Relaxed surfaces of Cu3Sn (P63/mmc)

Miller indices refer to the conventional cell with roughly a = 5.5 Å, c = 4.3 Å. A slab's termination, or an adsorbate's site, needn't be the most stable one. Unless it was free, the lattice is the bulk crystal's, which may come from another functional.

A (10-10) slab (12 Cu and 4 Sn atoms), relaxed in RPBE:
16
Lattice="4.3671 0 0 0 5.6571 0 0 0 22.4454" pbc="T T F"
Sn 1.092 2.829 7.045
Cu 1.092 0 7.473
Cu 3.275 1.335 7.96
Cu 3.275 4.322 7.96
Cu 1.092 1.389 9.575
Cu 1.092 4.269 9.575
Cu 3.275 0 10.198
Sn 3.275 2.829 10.397
Sn 1.092 0 12.049
Cu 1.092 2.829 12.247
Cu 3.275 1.44 12.87
Cu 3.275 4.217 12.87
Cu 1.092 1.494 14.485
Cu 1.092 4.164 14.485
Cu 3.275 2.829 14.973
Sn 3.275 0 15.401

A (10-10) slab with H added as an adsorbate (24 Cu, 1 H and 8 Sn atoms), relaxed in RPBE with the first 16 atoms held:
33
Lattice="4.3671 5.6571 0 -4.3671 5.6571 0 0 0 22.4454" pbc="T T F"
Sn 1.092 2.829 5.795
Sn 1.092 8.486 5.795
Cu -3.275 5.657 6.223
Cu 1.092 5.657 6.223
Cu -1.092 4.322 6.71
Cu 3.275 4.322 6.71
Cu -1.092 6.992 6.71
Cu 3.275 6.992 6.71
Cu -3.275 4.269 8.325
Cu 1.092 4.269 8.325
Cu -3.275 7.046 8.325
Cu 1.092 7.046 8.325
Cu -1.092 5.657 8.948
Cu 3.275 5.657 8.948
Sn -1.092 2.829 9.147
Sn -1.092 8.486 9.147
Sn -3.269 5.653 10.846
Sn 1.098 5.661 10.846
Cu 1.093 2.829 10.928
Cu 1.1 8.486 11.057
Cu -1.08 1.449 11.601
Cu -1.08 4.208 11.601
Cu -1.094 7.119 11.602
Cu -1.094 9.852 11.602
Cu 1.058 1.497 13.244
Cu 1.058 4.16 13.244
Cu 1.018 7.145 13.302
Cu 1.018 9.826 13.302
Cu -1.174 2.829 13.707
Cu -1.159 8.486 13.771
Sn -1.13 5.619 14.122
Sn 3.237 5.695 14.122
H 1.51 2.829 14.268

A (10-10) slab with H added as an adsorbate (24 Cu, 1 H and 8 Sn atoms), relaxed in RPBE with the first 16 atoms held:
33
Lattice="4.3671 5.6571 0 -4.3671 5.6571 0 0 0 22.4454" pbc="T T F"
Sn 1.092 2.829 5.795
Sn 1.092 8.486 5.795
Cu -3.275 5.657 6.223
Cu 1.092 5.657 6.223
Cu -1.092 4.322 6.71
Cu 3.275 4.322 6.71
Cu -1.092 6.992 6.71
Cu 3.275 6.992 6.71
Cu -3.275 4.269 8.325
Cu 1.092 4.269 8.325
Cu -3.275 7.046 8.325
Cu 1.092 7.046 8.325
Cu -1.092 5.657 8.948
Cu 3.275 5.657 8.948
Sn -1.092 2.829 9.147
Sn -1.092 8.486 9.147
Sn -3.275 5.655 10.848
Sn 1.092 5.667 10.846
Cu 1.092 2.833 10.919
Cu 1.092 8.49 11.044
Cu -1.089 1.467 11.613
Cu -1.089 4.198 11.611
Cu -1.094 7.124 11.613
Cu -1.095 9.855 11.611
Cu 1.092 1.48 13.222
Cu 1.092 4.192 13.221
Cu 1.092 7.165 13.306
Cu 1.092 9.817 13.307
Cu -1.054 2.835 13.764
Cu -1.13 8.493 13.764
Sn -1.092 5.663 14.124
Sn 3.276 5.663 14.124
H 1.092 2.836 14.253

A (10-10) slab with H added as an adsorbate (24 Cu, 1 H and 8 Sn atoms), relaxed in RPBE with the first 16 atoms held:
33
Lattice="4.3671 5.6571 0 -4.3671 5.6571 0 0 0 22.4454" pbc="T T F"
Sn 1.092 2.829 5.795
Sn 1.092 8.486 5.795
Cu -3.275 5.657 6.223
Cu 1.092 5.657 6.223
Cu -1.092 4.322 6.71
Cu 3.275 4.322 6.71
Cu -1.092 6.992 6.71
Cu 3.275 6.992 6.71
Cu -3.275 4.269 8.325
Cu 1.092 4.269 8.325
Cu -3.275 7.046 8.325
Cu 1.092 7.046 8.325
Cu -1.092 5.657 8.948
Cu 3.275 5.657 8.948
Sn -1.092 2.829 9.147
Sn -1.092 8.486 9.147
Sn -3.266 5.652 10.798
Sn 1.082 5.652 10.798
Cu 1.108 2.799 11.03
Cu 1.075 8.456 11.03
Cu -1.092 1.455 11.561
Cu -1.092 4.214 11.612
Cu -1.092 7.121 11.748
Cu -1.092 9.867 11.669
Cu 1.058 4.153 13.208
Cu 1.126 9.81 13.208
Cu 1.087 1.443 13.267
Cu 1.097 7.1 13.267
Cu -1.092 2.822 13.707
Cu -1.092 8.49 13.89
Sn -1.092 5.635 14.218
Sn 3.275 5.617 14.164
H -1.092 9.481 15.197
